Relaxed structures: Fm-3m GeTe(110) on P41212 SiO2(100)

4 cells of GeTe(110) on 3 of SiO2(100), with [1-10] along [011]; the film is strained by +2.1% and −0.1% in the plane and −0.2% along its normal. The learned potential PET-MAD placed the film on the substrate, for up to three pairs of terminations. DFT then relaxed up to 6 Å on each side of the interface, with the rest of the substrate held and the rest of the film rigid, and the same atoms of each slab alone.

The slab of P41212 SiO2(100) alone (96 O and 48 Si atoms), relaxed in r2SCAN+rVV10:
144
Lattice="4.9536 6.8552 0 -9.9073 6.8552 0 0 0 34.56" pbc="T T F"
O -6.232 7.179 6.72
O -1.278 7.179 6.72
O 3.676 7.179 6.72
Si -5.951 7.031 8.197
Si -0.997 7.031 8.197
Si 3.956 7.031 8.197
O -9.335 6.581 8.666
O -4.381 6.581 8.666
O 0.573 6.581 8.666
O -6.78 5.717 8.979
O -1.826 5.717 8.979
O 3.128 5.717 8.979
O -1.304 1.395 9.267
Si -3.35 5.606 9.272
Si 1.604 5.606 9.272
O -6.258 8.251 9.267
O -1.305 8.251 9.267
Si -3.35 12.461 9.272
O -3.793 4.533 10.32
O 1.16 4.533 10.32
O -3.793 11.389 10.32
Si -1.573 1.703 10.805
Si -6.527 8.559 10.805
Si -1.573 8.559 10.805
O -8.092 8.934 11.039
O -3.138 8.934 11.039
O 1.815 8.934 11.039
O -0.68 2.967 11.285
O -5.633 9.822 11.285
O -0.68 9.822 11.285
Si -4.078 3.332 11.396
Si 0.876 3.332 11.396
Si -4.078 10.187 11.396
O -6.164 7.269 11.719
O -1.21 7.269 11.719
O 3.744 7.269 11.719
O -3.779 3.877 12.87
O 1.174 3.877 12.87
O -3.779 10.733 12.87
Si -5.918 6.855 13.265
Si -0.964 6.855 13.265
Si 3.989 6.855 13.265
O -4.385 6.405 13.475
O 0.569 6.405 13.475
O -4.385 13.261 13.475
O -6.862 5.591 13.603
O -1.908 5.591 13.603
O 3.046 5.591 13.603
Si -3.441 5.141 13.813
Si 1.512 5.141 13.813
Si -3.441 11.997 13.813
O -1.303 1.264 14.209
O -6.256 8.119 14.209
O -1.303 8.119 14.209
O -3.651 4.691 15.347
O 1.302 4.691 15.347
O -3.651 11.547 15.347
Si -1.512 1.714 15.742
Si -6.466 8.569 15.742
Si -1.513 8.569 15.742
O -3.046 2.164 15.952
O -7.999 9.019 15.952
O -3.046 9.019 15.952
O -0.569 2.978 16.08
O -5.523 9.833 16.08
O -0.569 9.833 16.08
Si -3.989 3.428 16.29
Si 0.964 3.428 16.29
Si -3.989 10.283 16.29
O -6.128 7.305 16.686
O -1.174 7.305 16.686
O 3.779 7.305 16.686
O -3.779 3.877 17.823
O 1.174 3.877 17.823
O -3.779 10.733 17.823
Si -5.918 6.855 18.219
Si -0.964 6.855 18.219
Si 3.989 6.855 18.219
O -4.385 6.405 18.429
O 0.569 6.405 18.429
O -4.385 13.261 18.429
O -6.862 5.591 18.557
O -1.908 5.591 18.557
O 3.046 5.591 18.557
Si -3.441 5.141 18.767
Si 1.512 5.141 18.767
Si -3.441 11.997 18.767
O -1.303 1.264 19.162
O -6.256 8.119 19.162
O -1.303 8.119 19.162
O -3.651 4.691 20.3
O 1.302 4.691 20.3
O -3.651 11.547 20.3
Si -1.512 1.714 20.696
Si -6.466 8.569 20.696
Si -1.513 8.569 20.696
O -3.046 2.164 20.906
O -7.999 9.019 20.906
O -3.046 9.019 20.906
O -0.569 2.978 21.034
O -5.523 9.833 21.034
O -0.569 9.833 21.034
Si -3.989 3.428 21.244
Si 0.964 3.428 21.244
Si -3.989 10.283 21.244
O -6.166 7.335 21.68
O -1.211 7.332 21.677
O 3.744 7.331 21.676
O -3.728 3.835 22.778
O 1.22 3.839 22.777
O -3.732 10.692 22.778
O -9.202 6.38 23.134
O -4.248 6.377 23.127
O 0.706 6.383 23.133
Si -5.805 6.758 23.135
Si -0.852 6.759 23.134
Si 4.101 6.757 23.133
O -6.752 5.5 23.472
O -1.796 5.499 23.474
O 3.155 5.499 23.474
Si -3.372 5.133 23.684
Si 1.579 5.134 23.686
Si -3.374 11.988 23.686
O -1.046 1.056 24.265
O -5.992 7.907 24.275
O -1.049 7.913 24.267
O -3.72 4.86 25.206
O 1.233 4.856 25.209
O -3.718 11.711 25.208
Si -1.507 2.163 25.277
O -3.045 2.365 25.346
Si -6.467 9.022 25.271
Si -1.515 9.02 25.276
O -8.007 9.227 25.306
O -3.054 9.221 25.336
O -0.467 3.082 25.944
O -5.435 9.945 25.942
O -0.481 9.941 25.946
Si -3.851 3.597 26.277
Si 1.116 3.588 26.274
Si -3.852 10.45 26.28
O -3.346 3.711 27.693
O 1.637 3.677 27.688
O -3.342 10.56 27.695

The strained slab of Fm-3m GeTe(110) alone (44 Ge and 44 Te atoms), relaxed in r2SCAN+rVV10:
88
Lattice="4.9536 6.8552 0 -9.9073 6.8552 0 0 0 34.56" pbc="T T F"
Te -0.499 3.353 6.771
Te -5.455 6.782 6.773
Te 1.98 6.78 6.775
Te -2.977 10.208 6.776
Ge -3.259 5.236 7
Ge -8.21 8.664 6.998
Ge -0.78 8.664 7.001
Ge -5.731 12.09 7
Ge -1.892 1.731 8.655
Ge -6.846 5.158 8.655
Ge 0.583 5.156 8.653
Ge -4.37 8.583 8.655
Te -4.246 3.358 8.841
Te -9.198 6.787 8.839
Te -1.77 6.786 8.839
Te -6.722 10.213 8.839
Te -0.528 3.37 11.02
Te -5.483 6.798 11.02
Te 1.95 6.797 11.019
Te -3.005 10.224 11.02
Ge -3.273 5.225 11.129
Ge -8.226 8.652 11.128
Ge -0.795 8.651 11.128
Ge -5.747 12.079 11.128
Ge -1.825 1.677 13.088
Te -4.302 3.391 13.088
Ge -6.779 5.105 13.088
Ge 0.652 5.105 13.088
Te -9.255 6.819 13.088
Te -1.825 6.819 13.088
Ge -4.302 8.532 13.088
Te -6.779 10.246 13.088
Te -0.587 3.391 15.184
Ge -3.063 5.105 15.184
Te -5.54 6.819 15.184
Te 1.89 6.819 15.184
Ge -8.017 8.532 15.184
Ge -0.587 8.532 15.184
Te -3.063 10.246 15.184
Ge -5.54 11.96 15.184
Ge -1.825 1.677 17.281
Te -4.302 3.391 17.281
Ge -6.779 5.105 17.281
Ge 0.652 5.105 17.281
Te -9.255 6.819 17.281
Te -1.825 6.819 17.281
Ge -4.302 8.532 17.281
Te -6.779 10.246 17.281
Te -0.587 3.391 19.378
Ge -3.063 5.105 19.378
Te -5.54 6.819 19.378
Te 1.89 6.819 19.378
Ge -8.017 8.532 19.378
Ge -0.587 8.532 19.378
Te -3.063 10.246 19.378
Ge -5.54 11.96 19.378
Ge -1.825 1.677 21.474
Te -4.302 3.391 21.474
Ge -6.779 5.105 21.474
Ge 0.652 5.105 21.474
Te -9.255 6.819 21.474
Te -1.825 6.819 21.474
Ge -4.302 8.532 21.474
Te -6.779 10.246 21.474
Ge -3.256 5.218 23.423
Ge -8.21 8.645 23.423
Ge -0.779 8.645 23.423
Ge -5.733 12.073 23.423
Te -0.524 3.359 23.498
Te -5.478 6.787 23.498
Te 1.953 6.787 23.498
Te -3.001 10.214 23.498
Te -4.237 3.353 25.766
Te -9.191 6.781 25.766
Te -1.761 6.781 25.766
Te -6.714 10.208 25.766
Ge -1.897 1.729 25.978
Ge -6.85 5.156 25.978
Ge 0.58 5.156 25.978
Ge -4.373 8.584 25.978
Ge -3.22 5.21 27.591
Ge -8.174 8.637 27.591
Ge -0.744 8.637 27.591
Ge -5.697 12.065 27.591
Te -0.498 3.345 27.85
Te -5.452 6.772 27.85
Te 1.979 6.772 27.85
Te -2.975 10.2 27.85

The interface (44 Ge, 96 O, 48 Si and 44 Te atoms), relaxed in r2SCAN+rVV10:
232
Lattice="4.9536 6.8552 0 -9.9073 6.8552 0 0 0 56" pbc="T T F"
O -3.817 3.572 7.226
O 1.137 3.572 7.226
O -3.817 10.427 7.226
O -4.325 6.293 7.705
O 0.629 6.293 7.705
O -4.325 13.148 7.705
O -6.868 5.474 7.785
O -1.915 5.474 7.785
O 3.039 5.474 7.785
Si -3.462 4.84 7.988
Si 1.492 4.84 7.988
Si -5.82 6.593 8.03
Si -0.867 6.593 8.03
Si 4.087 6.593 8.03
Si -3.462 11.696 7.988
O -1.288 1.179 8.496
O -6.242 8.034 8.496
O -1.288 8.034 8.496
O -3.611 4.765 9.646
O 1.343 4.765 9.646
O -3.611 11.62 9.646
Si -1.517 1.758 10.021
Si -6.471 8.613 10.021
Si -1.517 8.613 10.021
O -3.048 2.177 10.218
O -8.001 9.032 10.218
O -3.048 9.032 10.218
O -0.561 3.012 10.305
O -5.515 9.867 10.305
O -0.561 9.867 10.305
Si -3.976 3.47 10.528
Si 0.978 3.47 10.528
Si -3.976 10.325 10.528
O -6.112 7.317 10.93
O -1.158 7.317 10.93
O 3.796 7.317 10.93
O -3.779 3.877 12.077
O 1.174 3.877 12.077
O -3.779 10.733 12.077
Si -5.918 6.855 12.473
Si -0.964 6.855 12.473
Si 3.989 6.855 12.473
O -4.385 6.405 12.683
O 0.569 6.405 12.683
O -4.385 13.261 12.683
O -6.862 5.591 12.811
O -1.908 5.591 12.811
O 3.046 5.591 12.811
Si -3.441 5.141 13.021
Si 1.512 5.141 13.021
Si -3.441 11.997 13.021
O -1.303 1.264 13.416
O -6.256 8.119 13.416
O -1.303 8.119 13.416
O -3.651 4.691 14.554
O 1.302 4.691 14.554
O -3.651 11.547 14.554
Si -1.512 1.714 14.949
Si -6.466 8.569 14.949
Si -1.513 8.569 14.949
O -3.046 2.164 15.159
O -7.999 9.019 15.159
O -3.046 9.019 15.159
O -0.569 2.978 15.288
O -5.523 9.833 15.288
O -0.569 9.833 15.288
Si -3.989 3.428 15.498
Si 0.964 3.428 15.498
Si -3.989 10.283 15.498
O -6.128 7.305 15.893
O -1.174 7.305 15.893
O 3.779 7.305 15.893
O -3.779 3.877 17.031
O 1.174 3.877 17.031
O -3.779 10.733 17.031
Si -5.918 6.855 17.426
Si -0.964 6.855 17.426
Si 3.989 6.855 17.426
O -4.385 6.405 17.636
O 0.569 6.405 17.636
O -4.385 13.261 17.636
O -6.862 5.591 17.765
O -1.908 5.591 17.765
O 3.046 5.591 17.765
Si -3.441 5.141 17.974
Si 1.512 5.141 17.974
Si -3.441 11.997 17.974
O -1.303 1.264 18.37
O -6.256 8.119 18.37
O -1.303 8.119 18.37
O -3.651 4.691 19.508
O 1.302 4.691 19.508
O -3.651 11.547 19.508
Si -1.512 1.714 19.903
Si -6.466 8.569 19.903
Si -1.513 8.569 19.903
O -3.046 2.164 20.113
O -7.999 9.019 20.113
O -3.046 9.019 20.113
O -0.569 2.978 20.241
O -5.523 9.833 20.241
O -0.569 9.833 20.241
Si -3.989 3.428 20.451
Si 0.964 3.428 20.451
Si -3.989 10.283 20.451
O -6.1 7.322 20.843
O -1.149 7.273 20.79
O 3.766 7.311 20.864
O -3.772 3.775 22.01
O 1.174 3.93 21.977
O -3.778 10.733 21.985
Si -5.798 6.786 22.328
Si -0.992 6.775 22.31
O -4.261 6.311 22.399
Si 4.004 6.87 22.4
O -1.793 5.391 22.54
O -6.801 5.561 22.61
O 0.568 6.478 22.614
O -4.362 13.267 22.555
O 3.036 5.629 22.784
Si -3.342 5.075 22.853
Si 1.491 5.187 22.944
Si -3.387 12.018 22.881
O -1.257 1.294 23.347
O -1.65 7.899 23.255
O -5.967 7.953 23.411
O -3.511 4.782 24.447
O -0.495 9.893 24.424
O -3.516 11.636 24.437
O 1.17 4.731 24.474
O -7.903 9.097 24.626
Si -1.468 8.616 24.687
Si -6.352 8.632 24.807
Si -1.492 1.65 24.909
O -5.418 9.951 25.032
O -2.985 2.272 25.077
Si -4.085 3.453 25.176
O -2.907 9.156 25.193
Si 1.065 3.353 25.318
O -0.464 2.833 25.361
Si -3.911 10.431 25.456
O -0.722 7.604 25.7
O 3.634 7.145 25.773
O -6.223 7.685 26.107
Ge -0.661 6.292 26.952
Te 4.741 6.952 27.477
Ge -3.286 11.759 27.462
Te -4.919 3.73 27.557
Te 1.989 3.719 27.645
Ge -5.738 8.59 27.653
Te -3.043 7.193 27.871
Ge -2.808 2.068 28.102
Ge 0.725 2.168 29.694
Ge 3.209 5.632 29.737
Te 0.836 7.153 29.671
Ge -4.113 5.559 29.762
Te -6.6 6.975 29.795
Ge -1.903 8.783 29.82
Te -4.121 10.512 29.776
Te -1.583 3.73 29.858
Te 2.057 3.617 31.759
Ge -5.65 8.729 31.799
Ge -3.097 12.201 31.816
Ge -3.008 2.138 31.882
Te 4.545 7.036 31.855
Te -2.834 7.136 31.905
Te -5.299 3.679 31.99
Ge -0.551 5.499 32.093
Ge 0.833 1.975 34.003
Te -1.644 3.689 34.003
Ge -4.12 5.403 34.003
Ge 3.31 5.403 34.003
Te -6.597 7.117 34.003
Te 0.833 7.117 34.003
Ge -1.644 8.831 34.003
Te -4.12 10.544 34.003
Te 2.072 3.689 36.099
Ge -0.405 5.403 36.099
Te -2.882 7.117 36.099
Te 4.548 7.117 36.099
Ge -5.359 8.831 36.099
Ge 2.072 8.831 36.099
Te -0.405 10.544 36.099
Ge -2.882 12.258 36.099
Ge 0.833 1.975 38.196
Te -1.644 3.689 38.196
Ge -4.12 5.403 38.196
Ge 3.31 5.403 38.196
Te -6.597 7.117 38.196
Te 0.833 7.117 38.196
Ge -1.644 8.831 38.196
Te -4.12 10.544 38.196
Te 2.072 3.689 40.293
Ge -0.405 5.403 40.293
Te -2.882 7.117 40.293
Te 4.548 7.117 40.293
Ge -5.359 8.831 40.293
Ge 2.072 8.831 40.293
Te -0.405 10.544 40.293
Ge -2.882 12.258 40.293
Ge 0.833 1.975 42.389
Te -1.644 3.689 42.389
Ge -4.12 5.403 42.389
Ge 3.31 5.403 42.389
Te -6.597 7.117 42.389
Te 0.833 7.117 42.389
Ge -1.644 8.831 42.389
Te -4.12 10.544 42.389
Ge -0.598 5.516 44.339
Ge -5.551 8.943 44.339
Ge 1.879 8.943 44.339
Ge -3.075 12.371 44.339
Te 2.134 3.657 44.414
Te -2.819 7.085 44.414
Te 4.611 7.085 44.414
Te -0.343 10.512 44.414
Te -1.579 3.651 46.681
Te -6.533 7.079 46.681
Te 0.898 7.079 46.681
Te -4.056 10.507 46.681
Ge 0.762 2.027 46.893
Ge -4.192 5.455 46.893
Ge 3.239 5.455 46.893
Ge -1.715 8.882 46.893
Ge -0.562 5.508 48.506
Ge -5.516 8.936 48.506
Ge 1.915 8.936 48.506
Ge -3.039 12.363 48.506
Te 2.16 3.643 48.765
Te -2.793 7.07 48.765
Te 4.637 7.07 48.765
Te -0.317 10.498 48.765
